Relaxed crystal structures

Sc2SbI2 (P-3m1), relaxed in r2SCAN:
{"group": "P-3m1", "cell": {"a": 4.141, "c": 10.653}, "sites": [["Sb", "1a", 0, 0, 0], ["Sc", "2d", "1/3", "2/3", 0.15], ["I", "2d", "2/3", "1/3", 0.3225]]}

Sc2SbBr2 (P-3m1), relaxed in r2SCAN:
{"group": "P-3m1", "cell": {"a": 3.997, "c": 10.026}, "sites": [["Sb", "1a", 0, 0, 0], ["Sc", "2d", "1/3", "2/3", 0.167], ["Br", "2d", "2/3", "1/3", 0.3287]]}

Sc2SbBr2 (P-3m1), relaxed in PBEsol:
{"group": "P-3m1", "cell": {"a": 3.93, "c": 9.987}, "sites": [["Sb", "1a", 0, 0, 0], ["Sc", "2d", "1/3", "2/3", 0.1679], ["Br", "2d", "2/3", "1/3", 0.3289]]}

Sc4SbSeI4 (P2/m), relaxed in r2SCAN:
{"group": "P2/m", "cell": {"a": 7.051, "b": 4.07, "c": 10.525, "beta": 90.21}, "sites": [["Sb", "1a", 0, 0, 0], ["Se", "1e", 0.5, 0.5, 0], ["Sc", "2m", 0.3478, 0, 0.1382], ["Sc", "2n", 0.8201, 0.5, 0.1453], ["I", "2m", 0.6662, 0, 0.3245], ["I", "2n", 0.1718, 0.5, 0.314]]}

Sc4SbSeBr4 (P2/m), relaxed in r2SCAN:
{"group": "P2/m", "cell": {"a": 6.821, "b": 3.919, "c": 9.896, "beta": 90.07}, "sites": [["Sb", "1a", 0, 0, 0], ["Se", "1e", 0.5, 0.5, 0], ["Sc", "2m", 0.3468, 0, 0.1542], ["Sc", "2n", 0.8182, 0.5, 0.1618], ["Br", "2m", 0.6641, 0, 0.3303], ["Br", "2n", 0.1723, 0.5, 0.3196]]}

Sc4SbTeBr4 (P2/m), relaxed in r2SCAN:
{"group": "P2/m", "cell": {"a": 6.943, "b": 4, "c": 10.001, "beta": 90.04}, "sites": [["Sb", "1a", 0, 0, 0], ["Te", "1e", 0.5, 0.5, 0], ["Sc", "2m", 0.3255, 0, 0.1673], ["Sc", "2n", 0.8413, 0.5, 0.167], ["Br", "2m", 0.6646, 0, 0.3256], ["Br", "2n", 0.1686, 0.5, 0.3311]]}

Sc6Sb2SeBr6 (P-31m), relaxed in r2SCAN:
{"group": "P-31m", "cell": {"a": 6.845, "c": 9.946}, "sites": [["Se", "1a", 0, 0, 0], ["Sb", "2c", "1/3", "2/3", 0], ["Sc", "6k", 0.3162, 0, 0.1609], ["Br", "6k", 0.6638, 0, 0.3264]]}

Sc8Sb2TeSeI8 (P2/m), relaxed in r2SCAN:
{"group": "P2/m", "cell": {"a": 7.144, "b": 4.102, "c": 21.147, "beta": 90.05}, "sites": [["Sb", "1a", 0, 0, 0], ["Sb", "1e", 0.5, 0.5, 0], ["Te", "1c", 0, 0, 0.5], ["Se", "1h", 0.5, 0.5, 0.5], ["Sc", "2m", 0.3331, 0, 0.0761], ["Sc", "2n", 0.8328, 0.5, 0.0761], ["I", "2m", 0.6665, 0, 0.1634], ["I", "2n", 0.166, 0.5, 0.1634], ["Sc", "2m", 0.3579, 0, 0.5669], ["Sc", "2n", 0.8015, 0.5, 0.5713], ["I", "2m", 0.6648, 0, 0.6611], ["I", "2n", 0.168, 0.5, 0.6516]]}

Sc4SbI5 (C2/m), relaxed in PBEsol:
{"group": "C2/m", "cell": {"a": 17.982, "b": 4.049, "c": 8.346, "beta": 102.36}, "sites": [["Sb", "2a", 0, 0, 0], ["I", "2c", 0, 0, 0.5], ["Sc", "4i", 0.5017, 0, 0.2243], ["Sc", "4i", 0.1548, 0, 0.0774], ["I", "4i", 0.6675, 0, 0.3343], ["I", "4i", 0.6709, 0, 0.8288]]}

Sc6Sb2TeI6 (P-3m1), relaxed in r2SCAN:
{"group": "P-3m1", "cell": {"a": 4.15, "c": 31.862}, "sites": [["Te", "1a", 0, 0, 0], ["Sb", "2c", 0, 0, 0.333], ["Sc", "2d", "1/3", "2/3", 0.0492], ["I", "2d", "2/3", "1/3", 0.1065], ["I", "2d", "1/3", "2/3", 0.2253], ["Sc", "2d", "2/3", "1/3", 0.283], ["Sc", "2d", "1/3", "2/3", 0.383], ["I", "2d", "2/3", "1/3", 0.4406]]}

Sc4SbSeBr4 (P-3m1), relaxed in r2SCAN:
{"group": "P-3m1", "cell": {"a": 3.928, "c": 19.766}, "sites": [["Sb", "1a", 0, 0, 0], ["Se", "1b", 0, 0, 0.5], ["Sc", "2d", "1/3", "2/3", 0.0863], ["Br", "2d", "2/3", "1/3", 0.1693], ["Sc", "2d", "1/3", "2/3", 0.5715], ["Br", "2d", "2/3", "1/3", 0.6557]]}

Sc4SbSeBr4 (P3m1), relaxed in r2SCAN:
{"group": "P3m1", "cell": {"a": 3.943, "c": 19.743}, "sites": [["Sb", "1a", 0, 0, 0], ["Sc", "1b", "1/3", "2/3", 0.0858], ["Br", "1c", "2/3", "1/3", 0.1692], ["Br", "1a", 0, 0, 0.3421], ["Sc", "1b", "1/3", "2/3", 0.4229], ["Se", "1c", "2/3", "1/3", 0.4998], ["Sc", "1b", "1/3", "2/3", 0.5767], ["Br", "1a", 0, 0, 0.6575], ["Br", "1b", "1/3", "2/3", 0.8308], ["Sc", "1c", "2/3", "1/3", 0.9142]]}

Sc4SbSeBr4 (P2/c), relaxed in r2SCAN:
{"group": "P2/c", "cell": {"a": 9.889, "b": 7.859, "c": 6.805, "beta": 90.18}, "sites": [["Sb", "2e", 0, 0.1223, 0.25], ["Se", "2e", 0, 0.6236, 0.25], ["Sc", "4g", 0.1633, 0.1414, 0.5939], ["Sc", "4g", 0.1523, 0.6127, 0.5739], ["Br", "4g", 0.324, 0.1277, 0.9231], ["Br", "4g", 0.3262, 0.6217, 0.9099]]}
